Relaxed point defects in HfO2 (Pnma)

Each is one defect in a periodic cell, named by the atoms that it adds and removes. Nearby atoms may have rearranged, and its site needn't be the most stable one. Unless it was free, the lattice is the bulk crystal's, which may come from another functional.

Mo in place of one Hf atom (Hf31MoO64, charge -2, atomic moments summing to 1.9 μB), loosely relaxed in r2SCAN:
96
Lattice="5.541 -6.6335 6.4679 -5.541 -6.6335 6.4679 5.541 -6.6335 -6.4679" pbc="T T T"
O 5.547 -7.55 -4.138
Hf 4.124 -9.11 -3.935
Hf 4.213 -5.799 -3.915
O 7.515 -9.109 -3.713
O 3.497 -7.47 -2.696
O 5.375 -9.2 -2.158
O 2.668 -9.183 -1.013
O 2.665 -5.798 -0.975
Hf 4.235 -10.735 -0.76
Hf 4.158 -7.449 -0.687
O 0.782 -10.794 -0.472
O 6.349 -10.767 -0.493
O 0.808 -7.475 -0.485
O 0.807 -4.122 -0.486
O 4.791 -12.432 0.398
O 10.133 -12.432 0.514
O 4.814 -9.094 0.484
O 4.771 -5.798 0.522
Mo 1.78 -12.432 0.618
Hf 6.909 -12.432 0.712
Hf 1.382 -9.169 0.692
Hf 6.935 -9.102 0.697
Hf 1.367 -5.798 0.709
Hf 1.384 -2.427 0.69
O 8.403 -14.177 1.021
O 8.403 -10.686 1.019
O 2.913 -7.498 1.043
O 2.913 -4.098 1.042
O 3.039 -14.177 1.079
O 3.039 -10.687 1.081
O 5.68 -14.054 2.172
O 5.679 -10.811 2.173
O 5.66 -7.458 2.23
O 0.14 -7.422 2.201
O 0.14 -4.176 2.201
O 0.006 -10.678 2.327
Hf 4.002 -12.431 2.364
Hf 4.133 -15.728 2.506
Hf -1.418 -9.119 2.531
Hf 4.133 -9.135 2.507
Hf -1.394 -5.799 2.507
Hf 4.172 -5.798 2.56
O 7.589 -12.432 2.716
O 2.034 -5.798 2.731
O 7.517 -15.76 2.752
O 1.877 -12.432 2.814
O 1.975 -9.121 2.756
O 7.516 -9.105 2.751
O 3.536 -14.063 3.702
O 3.535 -10.801 3.704
O -1.997 -7.452 3.683
O 3.556 -7.471 3.742
O -1.996 -4.145 3.683
O -2.044 -10.76 3.77
Hf 1.388 -14.095 3.945
Hf 6.907 -14.072 3.909
Hf 1.387 -10.769 3.945
Hf 6.908 -10.792 3.91
Hf 1.419 -7.446 3.935
Hf 1.419 -4.15 3.935
O -0.112 -5.799 4.25
O 5.412 -15.704 4.258
O -0.177 -12.43 4.326
O 5.445 -12.433 4.273
O 5.412 -9.16 4.258
O -0.167 -9.031 4.31
O -2.847 -5.797 5.275
O 2.646 -15.703 5.423
O 2.647 -9.159 5.425
O 2.599 -5.798 5.407
O 2.662 -12.433 5.452
O -2.873 -9.049 5.454
Hf 4.187 -14.092 5.728
Hf 4.187 -10.772 5.73
Hf -1.305 -7.497 5.707
Hf 4.184 -17.427 5.807
Hf -1.381 -10.782 5.779
Hf 4.183 -7.437 5.808
O 0.769 -14.075 5.971
O 0.771 -10.788 5.972
O 0.809 -7.464 5.975
O -4.759 -7.436 5.994
O 4.782 -12.432 6.935
O 4.777 -15.743 6.951
O -0.727 -9.136 6.951
O 4.778 -9.12 6.953
Hf 1.386 -12.432 7.16
Hf 1.394 -9.128 7.166
O 2.906 -14.083 7.486
O 2.907 -10.782 7.486
O 0.119 -10.771 8.697
O 1.985 -12.432 9.189
O -1.985 -10.758 10.209
Hf 1.407 -14.081 10.425
Hf 1.407 -10.783 10.426
O -0.122 -12.431 10.741

Mo in place of one Hf atom (Hf31MoO64, charge -1, atomic moments summing to 1 μB), loosely relaxed in r2SCAN:
96
Lattice="5.541 -6.6335 6.4679 -5.541 -6.6335 6.4679 5.541 -6.6335 -6.4679" pbc="T T T"
O 5.552 -7.583 -4.138
Hf 4.131 -9.12 -3.929
Hf 4.177 -5.804 -3.922
O 7.515 -9.117 -3.722
O 3.505 -7.474 -2.697
O 5.379 -9.227 -2.158
O 2.669 -9.144 -1.008
O 2.645 -5.804 -0.982
Hf 4.236 -10.753 -0.747
Hf 4.143 -7.46 -0.683
O 0.795 -10.79 -0.536
O 6.369 -10.79 -0.488
O 0.786 -7.472 -0.482
O 0.786 -4.136 -0.482
O 4.802 -12.438 0.442
Mo 1.624 -12.437 0.549
O 4.803 -9.115 0.486
O 4.77 -5.804 0.51
O 10.369 -12.437 0.572
Hf 6.922 -12.437 0.736
Hf 1.382 -9.17 0.683
Hf 6.931 -9.119 0.685
Hf 1.349 -5.804 0.714
Hf 1.383 -2.437 0.683
O 8.449 -14.102 1.048
O 8.45 -10.773 1.048
O 2.991 -14.146 1.052
O 2.991 -10.729 1.052
O 2.901 -7.484 1.051
O 2.901 -4.124 1.051
O 5.665 -14.066 2.187
O 5.665 -10.808 2.187
O 5.646 -7.475 2.211
O 0.116 -7.421 2.208
O 0.115 -4.186 2.208
O 0.011 -10.657 2.329
Hf 4.028 -12.437 2.407
Hf 4.129 -15.735 2.512
Hf -1.41 -9.12 2.538
Hf 4.128 -9.139 2.512
Hf -1.405 -5.804 2.516
Hf 4.144 -5.804 2.547
O 7.517 -15.745 2.733
O 1.867 -12.438 2.707
O 1.974 -9.124 2.746
O 7.517 -9.13 2.733
O 7.559 -12.437 2.754
O 2.011 -5.803 2.754
O 3.508 -14.067 3.695
O 3.508 -10.808 3.695
O 3.548 -7.474 3.737
O -2.031 -7.446 3.705
O -2.031 -4.161 3.706
O -2.036 -10.766 3.771
Hf 1.365 -14.092 3.921
Hf 6.909 -14.077 3.925
Hf 1.365 -10.783 3.921
Hf 6.909 -10.798 3.926
Hf 1.405 -7.465 3.926
Hf 1.405 -4.142 3.926
O 5.401 -15.705 4.252
O -0.158 -12.437 4.29
O 5.403 -12.437 4.263
O 5.401 -9.171 4.252
O -0.162 -9.015 4.31
O -0.129 -5.804 4.27
O 2.662 -15.742 5.44
O 2.636 -12.437 5.427
O 2.662 -9.132 5.44
O -2.78 -5.804 5.422
O -2.873 -9.098 5.459
O 2.707 -5.804 5.484
Hf 4.173 -14.1 5.732
Hf 4.173 -10.774 5.732
Hf -1.305 -7.489 5.72
Hf 4.187 -17.443 5.801
Hf -1.398 -10.782 5.785
Hf 4.186 -7.431 5.801
O -4.746 -7.451 5.931
O 0.763 -14.096 5.959
O 0.763 -10.778 5.959
O 0.828 -7.451 5.98
O 4.756 -12.437 6.935
O 4.779 -15.758 6.95
O -0.738 -9.126 6.954
O 4.779 -9.116 6.95
Hf 1.377 -12.437 7.139
Hf 1.39 -9.122 7.153
O 2.89 -14.093 7.482
O 2.89 -10.781 7.482
O 0.105 -10.765 8.678
O 1.968 -12.437 9.192
O -1.993 -10.767 10.204
Hf 1.376 -14.111 10.366
Hf 1.376 -10.763 10.366
O -0.135 -12.437 10.727

Mo in place of one Hf atom (Hf83MoO168, charge +2), relaxed in r2SCAN:
252
Lattice="-11.082 6.6335 6.4679 5.541 3.3168 12.9358 11.082 9.9503 0" pbc="T T T"
Hf 6.926 7.457 0.693
O 8.48 9.138 1.035
O 0.187 2.438 2.173
O 5.678 5.794 2.207
O 5.68 9.132 2.206
Hf -1.391 4.152 2.521
Hf 4.159 7.485 2.536
Hf 9.707 10.783 2.545
Hf 4.207 4.179 2.587
O 2.062 4.123 2.687
O 2.013 7.467 2.738
O 7.555 7.47 2.734
O 7.554 10.787 2.751
O -1.963 2.494 3.719
O -1.972 5.793 3.725
O 3.56 5.818 3.729
O 3.558 9.131 3.723
O 9.116 9.122 3.723
O 3.546 12.455 3.743
Hf 1.42 2.495 3.943
Hf -4.129 5.801 3.925
Hf 1.411 5.798 3.912
Hf 6.964 5.816 3.936
Hf 1.408 9.124 3.925
Hf 6.948 9.127 3.933
Hf 6.947 12.441 3.945
O -0.061 4.12 4.205
O -0.099 7.455 4.247
O 11.004 10.78 4.244
O -5.671 4.181 4.27
O 5.443 7.469 4.252
O -0.112 10.787 4.257
O 5.435 10.79 4.266
O -2.887 4.137 5.433
O 2.65 4.124 5.407
O -2.881 7.46 5.431
O 2.666 7.467 5.44
O 8.202 7.46 5.433
O -2.88 10.794 5.443
O 2.668 10.776 5.439
O 8.19 10.798 5.433
O 2.644 14.139 5.456
Hf -6.886 5.809 5.726
Hf -1.371 5.814 5.774
Hf 4.176 5.814 5.77
Hf -1.363 9.132 5.769
Hf 4.176 9.127 5.77
Hf 9.712 9.117 5.777
Hf -1.369 12.438 5.774
Hf 4.157 12.441 5.787
Hf 9.708 12.441 5.776
O 0.769 2.488 5.975
O -4.752 5.8 5.972
O 0.779 5.799 5.955
O 6.326 5.811 5.974
O -4.749 9.129 5.97
O 0.782 9.123 5.964
O 6.326 9.126 5.979
O 0.782 12.443 5.96
O 6.293 12.466 5.99
O 0.791 15.842 6.014
O 4.77 4.142 6.942
O -0.767 4.15 6.95
O -6.296 7.465 6.93
O -0.765 7.467 6.953
O 4.775 7.463 6.958
O -6.368 10.735 6.988
O -0.76 10.784 6.962
O 4.784 10.779 6.976
O 10.307 10.775 6.96
O -0.742 14.114 6.953
O 4.709 14.146 6.993
Hf 1.38 4.145 7.148
Mo -9.699 7.462 7.189
Hf -4.143 7.465 7.158
Hf 1.387 7.465 7.15
Hf 6.923 7.468 7.163
Hf -4.158 10.771 7.173
Hf 1.393 10.779 7.16
Hf 6.927 10.793 7.158
Hf 12.46 10.78 7.152
Hf 1.38 14.089 7.162
Hf 6.918 14.108 7.174
O -8.294 8.93 7.413
O 2.786 15.947 7.414
O 2.896 2.478 7.477
O -2.646 5.801 7.489
O 2.895 5.791 7.48
O -2.642 9.128 7.486
O 2.9 9.123 7.493
O 8.437 9.117 7.494
O 2.878 12.415 7.478
O 8.428 12.449 7.492
O -2.632 12.451 7.498
O 0.185 15.801 8.643
O -5.4 5.813 8.672
O 0.121 5.806 8.663
O 5.655 5.797 8.663
O -5.396 9.118 8.668
O 0.131 9.124 8.67
O 5.657 9.09 8.695
O 11.19 9.1 8.688
O 11.194 12.426 8.667
O 0.15 12.455 8.656
O 5.668 12.453 8.684
Hf 4.136 4.139 8.983
Hf 4.153 7.446 9.003
Hf -6.89 7.463 8.981
Hf -1.376 7.463 9.002
Hf -1.376 10.78 9.003
Hf 4.158 10.758 9.013
Hf 9.694 10.765 9.01
Hf -1.389 14.096 8.99
Hf 9.691 14.092 9
O -9.079 7.463 9.132
Hf 4.204 14.066 9.062
O 1.988 4.138 9.196
O -3.519 7.465 9.205
O 2.005 7.463 9.196
O 7.542 7.45 9.209
O -3.523 10.783 9.213
O 2.018 10.776 9.21
O 7.544 10.773 9.203
O 13.073 10.766 9.198
O 2.061 14.122 9.16
O 7.546 14.1 9.218
O -1.977 5.803 10.196
O 3.527 5.791 10.177
O -7.516 9.104 10.164
O -1.973 9.122 10.195
O 3.562 9.101 10.206
O 9.08 9.106 10.21
O 3.556 12.426 10.207
O 9.097 12.434 10.194
O 14.604 12.437 10.178
O -1.967 12.451 10.191
O 3.563 15.776 10.169
Hf -4.116 5.815 10.408
Hf 1.388 5.806 10.377
Hf 6.933 5.788 10.38
Hf -4.114 9.117 10.402
Hf 1.408 9.123 10.391
Hf 6.94 9.115 10.393
Hf 1.41 12.449 10.38
Hf 6.959 12.429 10.408
Hf 12.464 12.425 10.377
Hf 1.419 15.752 10.412
O 5.405 4.139 10.714
O -5.633 7.466 10.723
O -0.099 7.459 10.726
O -5.636 10.778 10.743
O -0.093 10.789 10.716
O 5.438 10.774 10.725
O 10.971 10.769 10.733
O -0.061 14.124 10.676
O 10.974 14.09 10.724
O 5.43 7.384 10.764
O 5.439 14.105 10.754
O 2.724 4.143 11.949
O 2.682 7.446 11.922
O 8.186 7.42 11.923
O -2.879 7.463 11.905
O -2.877 10.785 11.901
O 2.677 10.766 11.922
O 8.203 10.793 11.902
O 2.66 14.12 11.887
O 8.21 14.097 11.913
O 2.631 17.415 11.861
Hf -1.356 5.8 12.243
Hf 4.163 5.806 12.207
Hf -6.9 9.118 12.223
Hf -1.356 9.113 12.237
Hf 4.175 9.117 12.249
Hf 9.7 9.121 12.25
Hf -1.362 12.428 12.242
Hf 9.725 12.442 12.242
Hf 15.245 12.432 12.206
Hf 4.183 15.752 12.231
Hf 4.179 12.433 12.252
O 0.804 5.791 12.441
O -4.751 9.117 12.442
O 0.797 9.114 12.439
O 6.323 9.116 12.43
O 0.79 12.445 12.424
O 6.324 12.437 12.444
O 11.884 12.443 12.44
O 0.771 15.753 12.446
O 6.334 5.712 12.479
O 11.843 9.099 12.455
O 6.331 15.757 12.45
O 4.864 4.144 13.439
O 4.806 7.441 13.423
O -0.752 7.458 13.424
O -0.748 10.776 13.411
O 4.781 10.778 13.438
O 10.326 10.783 13.43
O -0.762 14.09 13.418
O 4.779 14.105 13.434
O 10.328 14.1 13.434
O 4.766 17.413 13.409
Hf -4.159 7.463 13.635
Hf 1.389 7.455 13.629
Hf 6.923 7.466 13.628
Hf -4.162 10.78 13.618
Hf 1.394 10.781 13.624
Hf 6.933 10.779 13.63
Hf 1.388 14.099 13.626
Hf 6.934 14.092 13.63
Hf 12.482 14.089 13.644
O 8.423 9.148 13.94
O 2.893 15.764 13.945
O 2.941 5.783 13.976
O -2.626 9.123 13.962
O 2.916 9.095 13.974
O -2.631 12.429 13.964
O 2.895 12.448 13.955
O 8.448 12.439 13.964
O 8.449 15.763 13.969
O -5.427 9.115 15.129
O 0.124 9.128 15.146
O 5.69 9.105 15.126
O 0.124 12.43 15.141
O 5.67 12.444 15.143
O 5.657 15.79 15.158
O 11.209 15.768 15.158
Hf -1.389 10.776 15.443
Hf -1.389 7.472 15.467
Hf 4.167 10.782 15.478
Hf -1.39 14.086 15.466
Hf 4.158 14.104 15.477
Hf 9.701 14.113 15.478
Hf 4.143 17.421 15.461
O 2.004 7.457 15.678
O -3.551 10.776 15.656
O 2.012 10.776 15.673
O 2.005 14.101 15.678
O 7.547 14.109 15.675
O 7.544 17.424 15.68
O -2.005 9.145 16.659
O -2.006 12.411 16.658
O 3.555 12.441 16.662
O 3.556 15.769 16.665
Hf -4.151 9.132 16.849
Hf 1.41 12.436 16.856
Hf 1.399 15.748 16.871
Hf 6.942 15.761 16.86
O -0.135 10.78 17.208
O -0.134 14.062 17.207
O 5.424 17.486 17.232
O -2.974 10.778 18.362
O 2.661 17.406 18.386
Hf -1.344 12.436 18.66

Mo in place of one Hf atom (Hf83MoO168, atomic moments summing to 1.9 μB), relaxed in r2SCAN:
252
Lattice="-11.082 6.6335 6.4679 5.541 3.3168 12.9358 11.082 9.9503 0" pbc="T T T"
Hf 6.926 7.467 0.688
O 8.45 9.133 1.026
O 5.66 5.8 2.205
O 5.668 9.129 2.201
O 0.041 2.608 2.282
Hf 4.154 4.147 2.538
Hf -1.392 4.151 2.542
Hf 4.151 7.464 2.533
Hf 9.724 10.779 2.537
O 2.009 4.146 2.724
O 2.004 7.465 2.737
O 7.534 7.464 2.733
O 7.556 10.781 2.743
O -2.01 2.492 3.75
O -2 5.818 3.728
O 3.548 5.805 3.724
O 3.549 9.123 3.722
O 9.07 9.116 3.749
O 3.549 12.44 3.721
Hf 1.366 2.494 3.905
Hf -4.132 5.806 3.918
Hf 1.397 5.806 3.931
Hf 6.939 5.804 3.924
Hf 1.402 9.122 3.927
Hf 6.94 9.123 3.928
Hf 6.943 12.435 3.933
O -5.668 4.165 4.263
O -0.127 4.2 4.291
O -0.11 7.466 4.256
O 5.423 7.463 4.257
O -0.113 10.785 4.253
O 5.426 10.782 4.258
O 10.961 10.779 4.256
O 2.655 4.148 5.431
O -2.883 4.152 5.447
O -2.882 7.473 5.439
O 2.657 7.466 5.438
O 8.191 7.451 5.442
O -2.882 10.789 5.433
O 2.655 10.782 5.436
O 2.661 14.099 5.441
O 8.189 10.783 5.453
Hf -6.869 5.78 5.731
Hf -1.361 5.802 5.763
Hf 4.166 5.803 5.769
Hf -1.369 9.123 5.766
Hf 4.17 9.12 5.765
Hf 9.7 9.12 5.773
Hf -1.37 12.441 5.761
Hf 4.164 12.435 5.768
Hf 9.701 12.443 5.775
O 0.77 2.49 5.962
O -4.747 5.802 5.965
O 0.788 5.815 5.983
O 6.312 5.798 5.963
O -4.746 9.13 5.964
O 0.779 9.126 5.97
O 6.317 9.12 5.973
O 0.78 12.445 5.971
O 6.313 12.444 5.974
O 0.797 15.768 5.951
O -6.298 7.463 6.919
O -0.767 14.099 6.939
O -0.765 4.15 6.966
O 4.77 4.138 6.951
Mo -9.54 7.462 6.991
O -0.767 7.466 6.956
O 4.772 7.463 6.956
O -6.31 10.779 6.958
O -0.768 10.783 6.954
O 4.772 10.779 6.958
O 10.312 10.78 6.96
O 4.769 14.099 6.96
Hf 12.46 10.78 7.148
Hf 1.38 4.145 7.158
Hf -4.158 7.465 7.16
Hf 1.38 7.469 7.163
Hf 6.919 7.458 7.154
Hf -4.156 10.786 7.16
Hf 1.379 10.787 7.163
Hf 6.917 10.781 7.164
Hf 1.368 14.111 7.163
Hf 6.925 14.099 7.166
O 2.89 2.485 7.483
O -2.643 5.809 7.494
O 2.899 5.802 7.497
O -8.168 9.083 7.461
O -2.643 9.129 7.491
O 2.896 9.124 7.491
O 8.434 9.117 7.494
O -2.647 12.441 7.488
O 2.893 12.437 7.49
O 8.432 12.445 7.498
O 2.913 15.795 7.461
O -5.423 5.808 8.66
O 0.126 5.809 8.676
O 5.662 5.807 8.659
O -5.425 9.114 8.659
O 0.126 9.12 8.671
O 5.664 9.123 8.673
O 11.203 9.118 8.677
O 0.121 12.432 8.67
O 5.665 12.44 8.675
O 11.207 12.438 8.673
O 0.04 15.634 8.75
Hf 4.145 4.146 8.995
Hf -6.977 7.462 8.953
Hf -1.39 7.461 8.998
Hf 4.15 7.463 8.999
Hf -1.393 10.775 8.998
Hf 4.15 10.778 9.002
Hf 9.694 10.781 9.002
Hf -1.394 14.09 9.008
Hf 4.154 14.094 9.007
Hf 9.693 14.1 9.004
O -9.181 7.462 9.129
O 2.002 4.145 9.21
O -3.541 7.464 9.2
O 2.004 7.466 9.206
O 7.543 7.469 9.197
O -3.548 10.776 9.202
O 2.003 10.779 9.206
O 7.545 10.782 9.207
O 13.081 10.776 9.198
O 2.008 14.097 9.192
O 7.539 14.101 9.21
O -1.995 5.806 10.19
O 3.552 5.803 10.194
O -7.565 9.1 10.164
O -1.996 9.118 10.186
O 3.551 9.118 10.192
O 9.09 9.121 10.193
O -2.007 12.423 10.192
O 3.549 12.436 10.192
O 9.091 12.44 10.192
O 14.632 12.436 10.19
O 3.517 15.775 10.163
Hf -4.15 5.814 10.388
Hf 1.403 5.811 10.394
Hf 6.935 5.814 10.362
Hf -4.152 9.114 10.386
Hf 1.401 9.124 10.397
Hf 6.94 9.125 10.396
Hf 1.396 12.437 10.397
Hf 6.944 12.44 10.397
Hf 12.484 12.431 10.391
Hf 1.366 15.749 10.373
O 5.425 4.143 10.717
O -5.677 7.461 10.707
O -0.115 7.463 10.726
O 5.436 7.456 10.721
O -5.67 10.76 10.722
O -0.116 10.778 10.725
O 5.429 10.778 10.725
O 10.969 10.782 10.725
O 5.413 14.112 10.724
O 10.97 14.098 10.726
O -0.13 14.041 10.759
O 2.705 4.145 11.936
O -2.888 7.46 11.899
O 2.658 7.456 11.905
O 8.204 7.462 11.911
O -2.889 10.772 11.903
O 2.657 10.775 11.906
O 8.197 10.782 11.906
O 2.655 14.094 11.897
O 8.198 14.093 11.905
O 2.649 17.414 11.893
Hf -1.368 5.8 12.229
Hf 4.183 5.789 12.247
Hf -6.923 9.114 12.214
Hf -1.372 9.119 12.227
Hf 4.171 9.118 12.234
Hf 9.705 9.128 12.238
Hf -1.363 12.44 12.224
Hf 4.169 12.438 12.236
Hf 9.716 12.444 12.236
Hf 15.265 12.453 12.244
Hf 4.16 15.759 12.213
O 0.789 5.797 12.438
O 6.339 5.789 12.419
O -4.769 9.113 12.428
O 0.78 9.117 12.438
O 6.322 9.116 12.441
O 11.856 9.123 12.436
O 0.788 12.428 12.448
O 6.317 12.44 12.436
O 11.87 12.446 12.436
O 0.769 15.753 12.429
O 6.315 15.756 12.43
O -0.764 7.458 13.418
O 4.776 7.459 13.409
O -0.768 10.777 13.416
O 4.774 10.779 13.422
O 10.319 10.786 13.425
O -0.767 14.094 13.427
O 4.772 14.102 13.418
O 10.318 14.098 13.425
O 4.765 17.41 13.414
O 4.878 4.145 13.482
Hf 6.91 7.449 13.632
Hf -4.166 7.457 13.617
Hf 1.385 7.459 13.625
Hf -4.162 10.772 13.613
Hf 1.381 10.774 13.627
Hf 6.922 10.778 13.63
Hf 1.381 14.096 13.621
Hf 6.921 14.098 13.625
Hf 12.475 14.096 13.643
O 2.889 15.755 13.947
O 2.909 5.791 13.963
O -2.647 9.114 13.951
O 2.899 9.114 13.959
O 8.436 9.126 13.958
O -2.646 12.432 13.954
O 2.901 12.44 13.96
O 8.437 12.438 13.957
O 8.437 15.753 13.951
O -5.419 9.114 15.125
O 0.127 9.125 15.133
O 5.664 9.127 15.138
O 0.127 12.435 15.137
O 5.668 12.441 15.135
O 5.664 15.755 15.134
O 11.207 15.755 15.142
Hf -1.391 10.781 15.45
Hf -1.39 7.46 15.458
Hf 4.156 10.782 15.466
Hf -1.39 14.1 15.461
Hf 4.153 14.099 15.46
Hf 9.694 14.096 15.466
Hf 4.146 17.412 15.458
O 1.994 7.46 15.674
O -3.545 10.776 15.659
O 2.005 10.782 15.668
O 2.002 14.099 15.669
O 7.544 14.097 15.669
O 7.543 17.404 15.661
O -1.999 9.119 16.64
O -1.998 12.439 16.643
O 3.554 12.442 16.656
O 3.549 15.758 16.652
Hf -4.149 9.106 16.829
Hf 1.412 12.438 16.852
Hf 1.401 15.755 16.863
Hf 6.941 15.75 16.861
O -0.121 10.78 17.188
O -0.122 14.08 17.196
O 5.434 17.417 17.185
O -2.854 10.779 18.316
O 2.656 17.416 18.369
Hf -1.328 12.463 18.669

Mo in place of one Hf atom (Hf83MoO168, charge +1, atomic moments summing to 0.9 μB), relaxed in r2SCAN:
252
Lattice="-11.082 6.6335 6.4679 5.541 3.3168 12.9358 11.082 9.9503 0" pbc="T T T"
Hf 6.929 7.463 0.686
O 8.473 9.142 1.025
O 5.674 5.805 2.205
O 5.684 9.139 2.2
O 0.05 2.617 2.28
Hf -1.382 4.16 2.54
Hf 4.158 7.478 2.532
Hf 9.723 10.814 2.534
Hf 4.176 4.173 2.561
O 2.031 4.151 2.707
O 2.01 7.472 2.738
O 7.553 7.475 2.728
O 7.562 10.791 2.749
O -1.996 5.819 3.731
O 3.559 5.82 3.728
O 3.558 9.128 3.721
O 9.108 9.133 3.73
O 3.547 12.448 3.732
O -2 2.498 3.759
Hf 1.372 2.518 3.908
Hf -4.129 5.809 3.917
Hf 1.402 5.815 3.929
Hf 6.958 5.818 3.924
Hf 1.407 9.128 3.926
Hf 6.954 9.131 3.929
Hf 6.942 12.443 3.94
O 5.44 7.473 4.249
O -0.112 10.788 4.25
O 10.998 10.782 4.226
O -5.677 4.185 4.272
O -0.108 4.212 4.286
O -0.104 7.465 4.256
O 5.435 10.788 4.262
O 2.654 4.145 5.419
O -2.88 7.477 5.439
O 2.666 7.467 5.441
O 8.201 7.462 5.431
O -2.879 10.792 5.433
O 2.666 10.772 5.435
O 8.191 10.782 5.449
O -2.88 4.15 5.451
O 2.655 14.116 5.456
Hf -6.864 5.787 5.718
Hf -1.357 5.807 5.764
Hf 4.173 5.808 5.772
Hf -1.367 9.125 5.767
Hf 4.177 9.123 5.766
Hf 9.706 9.121 5.775
Hf -1.371 12.432 5.759
Hf 4.159 12.436 5.777
Hf 9.695 12.452 5.788
O 0.764 2.496 5.957
O -4.743 5.8 5.966
O 0.794 5.819 5.984
O 6.321 5.806 5.962
O -4.748 9.134 5.964
O 0.782 9.123 5.966
O 6.324 9.122 5.975
O 0.781 12.432 5.958
O 6.305 12.457 5.982
O 0.782 15.779 5.971
O 4.773 4.139 6.945
O -6.293 7.461 6.911
O -0.76 14.096 6.933
O -0.763 4.156 6.967
Mo -9.6 7.374 7.045
O -0.764 7.47 6.957
O 4.778 7.464 6.958
O -6.333 10.766 6.971
O -0.762 10.783 6.957
O 4.782 10.779 6.968
O 10.311 10.78 6.957
O 4.741 14.121 6.979
Hf 12.462 10.785 7.137
Hf 1.383 4.148 7.151
Hf -4.15 7.468 7.156
Hf 1.385 7.471 7.163
Hf 6.926 7.462 7.156
Hf -4.155 10.782 7.163
Hf 1.39 10.773 7.162
Hf 6.923 10.785 7.162
Hf 1.366 14.06 7.169
Hf 6.924 14.109 7.172
O -8.215 9.015 7.423
O 2.869 15.881 7.446
O 2.889 2.484 7.472
O -2.641 5.811 7.494
O 2.906 5.797 7.497
O -2.642 9.134 7.49
O 2.901 9.123 7.492
O 8.438 9.113 7.495
O -2.644 12.441 7.485
O 2.88 12.417 7.478
O 8.428 12.448 7.499
O 0.155 12.459 8.649
O -5.413 5.815 8.666
O 0.128 5.814 8.676
O 5.661 5.8 8.662
O -5.417 9.118 8.661
O 0.137 9.125 8.669
O 5.665 9.104 8.686
O 11.195 9.109 8.677
O 5.671 12.449 8.683
O 11.201 12.436 8.666
O 0.126 15.685 8.673
Hf 4.144 4.144 8.988
Hf -6.942 7.478 8.952
Hf -1.38 7.464 8.999
Hf 4.157 7.452 9.003
Hf -1.384 10.783 8.996
Hf 4.16 10.766 9.009
Hf 9.697 10.774 9.004
Hf -1.379 14.111 8.992
Hf 4.19 14.084 9.041
Hf 9.695 14.102 9.006
O -9.159 7.49 9.076
O 1.998 4.144 9.204
O -3.528 7.47 9.201
O 2.011 7.467 9.205
O 7.546 7.458 9.201
O -3.536 10.784 9.207
O 2.017 10.777 9.21
O 7.548 10.777 9.205
O 13.076 10.771 9.189
O 2.051 14.105 9.171
O 7.544 14.104 9.217
O -1.984 5.809 10.194
O 3.546 5.796 10.189
O -7.555 9.106 10.153
O -1.98 9.126 10.186
O 3.563 9.109 10.202
O 9.091 9.116 10.198
O -1.979 12.446 10.18
O 3.563 12.429 10.2
O 9.097 12.438 10.192
O 14.618 12.435 10.177
O 3.531 15.793 10.153
Hf -4.133 5.822 10.394
Hf 1.403 5.814 10.388
Hf 6.938 5.801 10.372
Hf -4.135 9.12 10.389
Hf 1.41 9.127 10.394
Hf 6.947 9.117 10.4
Hf 1.412 12.446 10.388
Hf 6.958 12.434 10.402
Hf 12.472 12.426 10.376
Hf 1.392 15.756 10.375
O 5.422 4.134 10.717
O 5.442 7.414 10.743
O -5.662 7.472 10.712
O -0.103 7.465 10.728
O -5.658 10.767 10.729
O -0.1 10.793 10.713
O 5.441 10.774 10.725
O 10.975 10.78 10.723
O -0.085 14.084 10.713
O 5.424 14.122 10.742
O 10.975 14.098 10.726
O 2.673 7.449 11.915
O -2.879 7.465 11.899
O 8.197 7.455 11.912
O -2.878 10.783 11.897
O 2.666 10.776 11.909
O 8.203 10.787 11.903
O 2.66 14.11 11.882
O 8.209 14.096 11.909
O 2.641 17.415 11.871
O 2.735 4.143 11.951
Hf -1.357 5.801 12.236
Hf 4.191 5.799 12.229
Hf -6.914 9.118 12.206
Hf -1.362 9.117 12.228
Hf 4.177 9.121 12.243
Hf 9.701 9.129 12.245
Hf -1.357 12.437 12.224
Hf 4.178 12.44 12.244
Hf 9.724 12.447 12.239
Hf 15.245 12.439 12.217
Hf 4.172 15.762 12.21
O 0.805 5.793 12.441
O -4.758 9.118 12.43
O 0.79 9.119 12.437
O 6.325 9.116 12.439
O 11.851 9.115 12.44
O 0.793 12.44 12.435
O 6.324 12.441 12.437
O 11.884 12.448 12.433
O 0.77 15.759 12.424
O 6.327 15.762 12.435
O 6.355 5.749 12.458
O -0.752 7.459 13.419
O 4.788 7.457 13.408
O -0.756 10.779 13.408
O 4.779 10.782 13.427
O 10.328 10.79 13.425
O -0.762 14.094 13.418
O 4.778 14.108 13.42
O 10.328 14.101 13.429
O 4.766 17.415 13.405
O 4.916 4.149 13.466
Hf 6.916 7.443 13.63
Hf -4.161 7.463 13.618
Hf 1.393 7.46 13.624
Hf -4.16 10.779 13.61
Hf 1.39 10.781 13.623
Hf 6.93 10.776 13.63
Hf 1.387 14.105 13.615
Hf 6.93 14.099 13.625
Hf 12.487 14.092 13.645
O 2.891 15.763 13.938
O 2.942 5.771 13.971
O -2.633 9.121 13.953
O 2.906 9.112 13.964
O 8.438 9.142 13.955
O -2.635 12.434 13.953
O 8.446 12.44 13.959
O 2.901 12.451 13.955
O 8.446 15.762 13.956
O -5.421 9.112 15.121
O 0.123 9.128 15.136
O 5.67 9.129 15.137
O 0.121 12.43 15.139
O 5.67 12.445 15.138
O 5.662 15.769 15.137
O 11.206 15.765 15.153
Hf -1.388 10.779 15.443
Hf -1.388 7.466 15.459
Hf 4.162 10.783 15.471
Hf -1.388 14.091 15.461
Hf 4.155 14.101 15.462
Hf 9.702 14.107 15.471
Hf 4.144 17.413 15.452
O 1.998 7.459 15.673
O -3.546 10.777 15.653
O 2.006 10.785 15.666
O 2.002 14.1 15.667
O 7.549 14.103 15.668
O 7.545 17.412 15.663
O -2.007 9.133 16.649
O -2.001 12.423 16.654
O 3.555 12.443 16.656
O 3.549 15.763 16.651
Hf -4.152 9.112 16.823
Hf 1.411 12.439 16.854
Hf 1.398 15.751 16.861
Hf 6.939 15.754 16.854
O -0.13 10.771 17.198
O -0.124 14.071 17.197
O 5.433 17.441 17.193
O -2.922 10.782 18.341
O 2.662 17.415 18.371
Hf -1.334 12.457 18.669
